Relaxed surfaces of MnZn3Ni4 (P4/mmm)

Miller indices refer to the conventional cell with roughly a = 3.8 Å, c = 6.4 Å. A slab's termination, or an adsorbate's site, needn't be the most stable one. Unless it was free, the lattice is the bulk crystal's, which may come from another functional.

A (112) slab (5 Mn, 20 Ni and 15 Zn atoms, net moment 23.8 μB), relaxed in r2SCAN:
40
Lattice="5.4571 0 0 0 8.3314 0 0 0 22.5496" pbc="T T F"
Zn 0 2.389 7.047
Zn 2.729 2.365 7.043
Zn 0 6.545 7.066
Mn 2.729 6.563 7.063
Ni 1.352 4.443 7.248
Ni 4.105 4.443 7.248
Ni 1.343 0.317 7.299
Ni 4.114 0.317 7.299
Ni 1.37 2.671 9.174
Ni 4.087 2.671 9.174
Mn 0 4.78 9.216
Zn 2.729 4.782 9.229
Ni 1.364 6.861 9.192
Ni 4.093 6.861 9.192
Zn 0 0.619 9.272
Zn 2.729 0.613 9.25
Ni 1.367 0.874 11.278
Ni 4.09 0.874 11.278
Zn 0 2.97 11.275
Mn 2.729 2.97 11.275
Ni 1.367 5.065 11.271
Ni 4.09 5.065 11.271
Zn 0 7.135 11.275
Zn 2.729 7.135 11.275
Mn 0 1.159 13.333
Zn 2.729 1.157 13.32
Zn 0 5.32 13.278
Zn 2.729 5.326 13.299
Ni 1.37 3.268 13.375
Ni 4.087 3.268 13.375
Ni 1.364 7.409 13.358
Ni 4.093 7.409 13.358
Ni 1.352 1.497 15.302
Ni 4.105 1.497 15.302
Ni 1.343 5.623 15.251
Ni 4.114 5.623 15.251
Zn 0 3.55 15.502
Zn 2.729 3.574 15.507
Zn 0 7.726 15.484
Mn 2.729 7.708 15.486

A (112) slab with H added as an adsorbate (1 H, 10 Mn, 40 Ni and 30 Zn atoms, net moment 46.6 μB), relaxed in r2SCAN with the first 48 atoms held:
81
Lattice="5.4571 8.3314 0 -5.4571 8.3314 0 0 0 22.5496" pbc="T T F"
Zn 0 2.389 5.797
Zn 0 6.545 5.816
Mn -2.729 6.563 5.813
Mn 2.729 6.563 5.813
Zn -2.729 10.696 5.793
Zn 0 10.72 5.797
Zn 2.729 10.696 5.793
Zn 0 14.876 5.816
Ni -1.352 4.443 5.998
Ni 1.352 4.443 5.998
Ni -4.114 8.648 6.049
Ni -1.343 8.648 6.049
Ni 1.343 8.648 6.049
Ni 4.114 8.648 6.049
Ni -1.352 12.774 5.998
Ni 1.352 12.774 5.998
Ni -1.37 2.671 7.924
Ni 1.37 2.671 7.924
Ni -4.093 6.861 7.942
Ni -1.364 6.861 7.942
Ni 1.364 6.861 7.942
Ni 4.093 6.861 7.942
Ni -1.37 11.003 7.924
Ni 1.37 11.003 7.924
Zn 0 0.619 8.022
Zn -2.729 4.782 7.979
Mn 0 4.78 7.966
Zn 2.729 4.782 7.979
Zn -2.729 8.944 8
Zn 2.729 8.944 8
Zn 0 8.95 8.022
Mn 0 13.112 7.966
Zn 0 2.97 10.025
Ni -1.367 5.065 10.021
Ni 1.367 5.065 10.021
Zn -2.729 7.135 10.025
Zn 0 7.135 10.025
Zn 2.729 7.135 10.025
Ni -4.09 9.205 10.028
Ni -1.367 9.205 10.028
Ni 1.367 9.205 10.028
Ni 4.09 9.205 10.028
Mn -2.729 11.301 10.025
Zn 0 11.301 10.025
Mn 2.729 11.301 10.025
Ni -1.367 13.396 10.021
Ni 1.367 13.396 10.021
Zn 0 15.467 10.025
Zn -2.729 5.335 12.048
Zn 0.002 5.324 12.017
Zn 2.729 5.341 12.049
Zn -0.002 13.655 12.017
Mn 0.01 1.172 12.095
Ni -1.374 3.272 12.123
Ni 1.372 3.274 12.126
Ni -4.092 7.415 12.104
Ni -1.365 7.415 12.104
Ni 1.357 7.422 12.103
Ni 4.1 7.422 12.103
Zn -2.729 9.496 12.064
Mn -0.01 9.503 12.095
Zn 2.729 9.49 12.066
Ni -1.372 11.605 12.126
Ni 1.374 11.603 12.123
Ni -1.335 5.609 13.99
Ni 1.33 5.625 13.994
Ni 1.349 9.826 14.05
Ni 4.108 9.826 14.05
Ni 1.335 13.94 13.99
Ni -1.33 13.956 13.994
Ni -4.058 9.824 14.104
Ni -1.399 9.824 14.104
Zn 0.007 3.537 14.246
Mn -2.729 7.668 14.243
Zn -0.004 7.728 14.226
Mn 2.729 7.7 14.225
Zn -0.007 11.868 14.246
Zn 0.004 16.059 14.226
Zn -2.729 11.934 14.254
Zn 2.729 11.905 14.26
H -2.729 9.452 15.055

A (112) slab with H added as an adsorbate (1 H, 10 Mn, 40 Ni and 30 Zn atoms, net moment 46.7 μB), relaxed in r2SCAN with the first 48 atoms held:
81
Lattice="5.4571 8.3314 0 -5.4571 8.3314 0 0 0 22.5496" pbc="T T F"
Zn 0 2.389 5.797
Zn 0 6.545 5.816
Mn -2.729 6.563 5.813
Mn 2.729 6.563 5.813
Zn -2.729 10.696 5.793
Zn 0 10.72 5.797
Zn 2.729 10.696 5.793
Zn 0 14.876 5.816
Ni -1.352 4.443 5.998
Ni 1.352 4.443 5.998
Ni -4.114 8.648 6.049
Ni -1.343 8.648 6.049
Ni 1.343 8.648 6.049
Ni 4.114 8.648 6.049
Ni -1.352 12.774 5.998
Ni 1.352 12.774 5.998
Ni -1.37 2.671 7.924
Ni 1.37 2.671 7.924
Ni -4.093 6.861 7.942
Ni -1.364 6.861 7.942
Ni 1.364 6.861 7.942
Ni 4.093 6.861 7.942
Ni -1.37 11.003 7.924
Ni 1.37 11.003 7.924
Zn 0 0.619 8.022
Zn -2.729 4.782 7.979
Mn 0 4.78 7.966
Zn 2.729 4.782 7.979
Zn -2.729 8.944 8
Zn 2.729 8.944 8
Zn 0 8.95 8.022
Mn 0 13.112 7.966
Zn 0 2.97 10.025
Ni -1.367 5.065 10.021
Ni 1.367 5.065 10.021
Zn -2.729 7.135 10.025
Zn 0 7.135 10.025
Zn 2.729 7.135 10.025
Ni -4.09 9.205 10.028
Ni -1.367 9.205 10.028
Ni 1.367 9.205 10.028
Ni 4.09 9.205 10.028
Mn -2.729 11.301 10.025
Zn 0 11.301 10.025
Mn 2.729 11.301 10.025
Ni -1.367 13.396 10.021
Ni 1.367 13.396 10.021
Zn 0 15.467 10.025
Zn -2.729 5.337 12.047
Zn 0.013 5.33 12.037
Zn 2.729 5.331 12.037
Zn -0.013 13.662 12.037
Mn -0.004 1.164 12.075
Ni -1.372 3.28 12.121
Ni 1.368 3.278 12.13
Ni -4.095 7.416 12.106
Ni -1.363 7.416 12.106
Ni 1.368 7.417 12.1
Ni 4.089 7.417 12.1
Zn -2.729 9.493 12.072
Mn 0.004 9.495 12.075
Zn 2.729 9.495 12.071
Ni -1.368 11.609 12.13
Ni 1.372 11.612 12.121
Ni -1.335 5.608 13.996
Ni 1.376 5.597 14.041
Ni -4.12 9.804 14.047
Ni -1.337 9.804 14.047
Ni 1.347 9.82 14.044
Ni 4.111 9.82 14.044
Ni -1.376 13.928 14.041
Ni 1.335 13.939 13.996
Mn -2.729 7.693 14.231
Zn 0.004 7.707 14.229
Mn 2.729 7.729 14.242
Zn -0.004 16.038 14.229
Zn -0.003 3.539 14.257
Zn -2.729 11.838 14.251
Zn 0.003 11.87 14.257
Zn 2.729 11.895 14.259
H 2.729 5.858 14.957

A (112) slab with H added as an adsorbate (1 H, 10 Mn, 40 Ni and 30 Zn atoms, net moment 46.6 μB), relaxed in r2SCAN with the first 48 atoms held:
81
Lattice="5.4571 8.3314 0 -5.4571 8.3314 0 0 0 22.5496" pbc="T T F"
Zn 0 2.389 5.797
Zn 0 6.545 5.816
Mn -2.729 6.563 5.813
Mn 2.729 6.563 5.813
Zn -2.729 10.696 5.793
Zn 0 10.72 5.797
Zn 2.729 10.696 5.793
Zn 0 14.876 5.816
Ni -1.352 4.443 5.998
Ni 1.352 4.443 5.998
Ni -4.114 8.648 6.049
Ni -1.343 8.648 6.049
Ni 1.343 8.648 6.049
Ni 4.114 8.648 6.049
Ni -1.352 12.774 5.998
Ni 1.352 12.774 5.998
Ni -1.37 2.671 7.924
Ni 1.37 2.671 7.924
Ni -4.093 6.861 7.942
Ni -1.364 6.861 7.942
Ni 1.364 6.861 7.942
Ni 4.093 6.861 7.942
Ni -1.37 11.003 7.924
Ni 1.37 11.003 7.924
Zn 0 0.619 8.022
Zn -2.729 4.782 7.979
Mn 0 4.78 7.966
Zn 2.729 4.782 7.979
Zn -2.729 8.944 8
Zn 2.729 8.944 8
Zn 0 8.95 8.022
Mn 0 13.112 7.966
Zn 0 2.97 10.025
Ni -1.367 5.065 10.021
Ni 1.367 5.065 10.021
Zn -2.729 7.135 10.025
Zn 0 7.135 10.025
Zn 2.729 7.135 10.025
Ni -4.09 9.205 10.028
Ni -1.367 9.205 10.028
Ni 1.367 9.205 10.028
Ni 4.09 9.205 10.028
Mn -2.729 11.301 10.025
Zn 0 11.301 10.025
Mn 2.729 11.301 10.025
Ni -1.367 13.396 10.021
Ni 1.367 13.396 10.021
Zn 0 15.467 10.025
Zn 0 5.335 12.022
Zn 0 13.661 12.024
Mn 0 1.168 12.079
Ni -1.364 3.278 12.127
Ni 1.364 3.278 12.127
Zn -2.711 5.342 12.068
Zn 2.711 5.342 12.068
Ni -4.097 7.419 12.106
Ni -1.36 7.422 12.103
Ni 1.36 7.422 12.103
Ni 4.097 7.419 12.106
Zn -2.727 9.498 12.062
Mn 0 9.509 12.081
Zn 2.727 9.498 12.062
Ni -1.372 11.615 12.119
Ni 1.372 11.615 12.119
Ni -4.101 9.828 14.041
Ni -1.36 9.839 14.045
Ni 1.36 9.839 14.045
Ni 4.101 9.828 14.041
Ni -1.342 13.961 14
Ni 1.342 13.961 14
Ni -1.304 5.628 14.053
Ni 1.304 5.628 14.053
Mn -2.731 7.711 14.222
Mn 2.731 7.711 14.222
Zn 0 7.763 14.221
Zn 0 11.885 14.244
Zn 0 16.063 14.235
Zn 0 3.518 14.266
Zn -2.726 11.913 14.252
Zn 2.726 11.913 14.252
H 0 5.327 15.031

A (112) slab with CO added as an adsorbate (1 C, 10 Mn, 40 Ni, 1 O and 30 Zn atoms, net moment 47 μB), relaxed in r2SCAN with the first 48 atoms held:
82
Lattice="5.4571 8.3314 0 -5.4571 8.3314 0 0 0 22.5496" pbc="T T F"
Zn 0 2.389 5.797
Zn 0 6.545 5.816
Mn -2.729 6.563 5.813
Mn 2.729 6.563 5.813
Zn -2.729 10.696 5.793
Zn 0 10.72 5.797
Zn 2.729 10.696 5.793
Zn 0 14.876 5.816
Ni -1.352 4.443 5.998
Ni 1.352 4.443 5.998
Ni -4.114 8.648 6.049
Ni -1.343 8.648 6.049
Ni 1.343 8.648 6.049
Ni 4.114 8.648 6.049
Ni -1.352 12.774 5.998
Ni 1.352 12.774 5.998
Ni -1.37 2.671 7.924
Ni 1.37 2.671 7.924
Ni -4.093 6.861 7.942
Ni -1.364 6.861 7.942
Ni 1.364 6.861 7.942
Ni 4.093 6.861 7.942
Ni -1.37 11.003 7.924
Ni 1.37 11.003 7.924
Zn 0 0.619 8.022
Zn -2.729 4.782 7.979
Mn 0 4.78 7.966
Zn 2.729 4.782 7.979
Zn -2.729 8.944 8
Zn 2.729 8.944 8
Zn 0 8.95 8.022
Mn 0 13.112 7.966
Zn 0 2.97 10.025
Ni -1.367 5.065 10.021
Ni 1.367 5.065 10.021
Zn -2.729 7.135 10.025
Zn 0 7.135 10.025
Zn 2.729 7.135 10.025
Ni -4.09 9.205 10.028
Ni -1.367 9.205 10.028
Ni 1.367 9.205 10.028
Ni 4.09 9.205 10.028
Mn -2.729 11.301 10.025
Zn 0 11.301 10.025
Mn 2.729 11.301 10.025
Ni -1.367 13.396 10.021
Ni 1.367 13.396 10.021
Zn 0 15.467 10.025
Zn -2.728 5.338 12.046
Zn 2.728 5.324 12.029
Mn -0.009 1.159 12.063
Ni -1.366 3.286 12.121
Ni 1.361 3.28 12.129
Zn 0.021 5.339 12.054
Ni -4.094 7.419 12.108
Ni -1.363 7.419 12.108
Ni 1.38 7.41 12.102
Ni 4.077 7.41 12.101
Zn -2.729 9.495 12.078
Mn 0.009 9.49 12.063
Zn 2.729 9.507 12.071
Ni -1.361 11.611 12.13
Ni 1.366 11.617 12.121
Zn -0.021 13.67 12.053
Ni -1.347 5.62 14.004
Ni -4.154 9.795 14.043
Ni -1.303 9.795 14.043
Ni 1.325 9.848 14.042
Ni 4.132 9.848 14.042
Ni 1.346 13.951 14.004
Ni 1.446 5.609 14.103
Ni -1.445 13.94 14.102
Mn -2.729 7.711 14.238
Zn 0.014 7.7 14.225
Mn 2.729 7.812 14.228
Zn -2.729 11.761 14.222
Zn -0.014 16.031 14.224
Zn 0.003 3.57 14.265
Zn -0.003 11.901 14.265
Zn 2.729 11.902 14.261
C 2.729 5.704 15.484
O 2.729 5.739 16.66

A (112) slab (10 Mn, 40 Ni and 30 Zn atoms, net moment 46.3 μB), relaxed in r2SCAN with the first 48 atoms held:
80
Lattice="5.4571 8.3314 0 -5.4571 8.3314 0 0 0 22.5496" pbc="T T F"
Zn 0 2.389 5.797
Zn 0 6.545 5.816
Mn -2.729 6.563 5.813
Mn 2.729 6.563 5.813
Zn -2.729 10.696 5.793
Zn 0 10.72 5.797
Zn 2.729 10.696 5.793
Zn 0 14.876 5.816
Ni -1.352 4.443 5.998
Ni 1.352 4.443 5.998
Ni -4.114 8.648 6.049
Ni -1.343 8.648 6.049
Ni 1.343 8.648 6.049
Ni 4.114 8.648 6.049
Ni -1.352 12.774 5.998
Ni 1.352 12.774 5.998
Ni -1.37 2.671 7.924
Ni 1.37 2.671 7.924
Ni -4.093 6.861 7.942
Ni -1.364 6.861 7.942
Ni 1.364 6.861 7.942
Ni 4.093 6.861 7.942
Ni -1.37 11.003 7.924
Ni 1.37 11.003 7.924
Zn 0 0.619 8.022
Zn -2.729 4.782 7.979
Mn 0 4.78 7.966
Zn 2.729 4.782 7.979
Zn -2.729 8.944 8
Zn 2.729 8.944 8
Zn 0 8.95 8.022
Mn 0 13.112 7.966
Zn 0 2.97 10.025
Ni -1.367 5.065 10.021
Ni 1.367 5.065 10.021
Zn -2.729 7.135 10.025
Zn 0 7.135 10.025
Zn 2.729 7.135 10.025
Ni -4.09 9.205 10.028
Ni -1.367 9.205 10.028
Ni 1.367 9.205 10.028
Ni 4.09 9.205 10.028
Mn -2.729 11.301 10.025
Zn 0 11.301 10.025
Mn 2.729 11.301 10.025
Ni -1.367 13.396 10.021
Ni 1.367 13.396 10.021
Zn 0 15.467 10.025
Zn -2.728 5.321 12.043
Zn 0.004 5.314 12.031
Zn 2.729 5.317 12.042
Zn -0.004 13.646 12.031
Mn -0.002 1.15 12.076
Ni -1.368 3.263 12.128
Ni 1.369 3.259 12.127
Ni -4.095 7.401 12.107
Ni -1.362 7.401 12.108
Ni 1.366 7.401 12.107
Ni 4.091 7.401 12.107
Zn -2.728 9.48 12.071
Mn 0.002 9.482 12.076
Zn 2.729 9.483 12.07
Ni -1.369 11.59 12.127
Ni 1.368 11.594 12.128
Ni -1.351 5.602 13.997
Ni 1.363 5.598 14.001
Ni -4.119 9.805 14.047
Ni -1.338 9.804 14.047
Ni 1.343 9.811 14.048
Ni 4.115 9.811 14.048
Ni -1.362 13.929 14.001
Ni 1.351 13.934 13.997
Mn -2.728 7.695 14.231
Zn 0.004 7.698 14.23
Mn 2.729 7.696 14.234
Zn -0.004 16.029 14.23
Zn 0.003 3.541 14.256
Zn -2.728 11.872 14.262
Zn -0.003 11.872 14.255
Zn 2.729 11.882 14.26
